Relaxed point defects in MoTi7N8 (P-43m)

Each is one defect in a periodic cell, named by the atoms that it adds and removes. Nearby atoms may have rearranged, and its site needn't be the most stable one. Unless it was free, the lattice is the bulk crystal's, which may come from another functional.

One N vacancy (Mo4N31Ti28), relaxed in r2SCAN:
63
Lattice="8.4881 0 0 0 8.4881 0 8.4881 8.4881 8.4881" pbc="T T T"
Mo 0.949 0.949 0.949
Mo 7.469 7.469 0.94
N 3.161 1.049 1.049
N 1.049 3.161 1.049
Ti 3.19 3.19 1.049
Ti 5.275 1.098 1.098
N 7.33 1.112 1.112
N 5.304 3.189 1.064
Ti 7.415 3.23 1.055
Ti 1.098 5.275 1.098
N 3.189 5.304 1.064
Ti 5.279 5.279 1.076
N 7.438 5.304 1.065
N 1.112 7.33 1.112
Ti 3.23 7.415 1.055
N 5.304 7.438 1.065
N 3.183 3.183 3.183
Ti 5.318 3.181 3.181
N 7.426 3.187 3.187
Ti 9.538 3.19 3.19
Ti 3.181 5.318 3.181
N 5.314 5.314 3.193
Ti 7.436 5.323 3.204
N 9.552 5.304 3.189
N 3.187 7.426 3.187
Ti 5.323 7.436 3.204
N 7.436 7.436 3.197
Ti 9.543 7.415 3.23
Ti 3.19 9.538 3.19
Ti 7.415 9.543 3.23
N 9.537 9.537 3.161
N 5.304 9.552 3.189
Ti 5.314 5.314 5.314
N 7.438 5.317 5.317
Ti 9.565 5.279 5.279
N 11.681 5.314 5.314
N 5.317 7.438 5.317
N 9.553 7.438 5.304
Ti 11.693 7.436 5.323
Ti 5.279 9.565 5.279
N 7.438 9.553 5.304
Ti 9.586 9.586 5.275
N 11.678 9.552 5.304
N 5.314 11.681 5.314
Ti 7.436 11.693 5.323
N 9.552 11.678 5.304
Ti 11.669 11.669 5.318
Ti 7.443 7.443 5.364
N 9.6 9.6 7.33
N 11.685 7.436 7.436
Ti 13.853 7.443 7.443
Ti 11.719 9.543 7.415
N 13.792 9.553 7.438
N 7.436 11.685 7.436
Ti 9.543 11.719 7.415
N 11.675 11.675 7.426
Ti 13.811 11.693 7.436
N 9.553 13.792 7.438
Ti 11.693 13.811 7.436
N 13.805 13.805 7.438
Ti 7.443 13.853 7.443
Mo 9.428 7.469 7.469
Mo 7.469 9.428 7.469
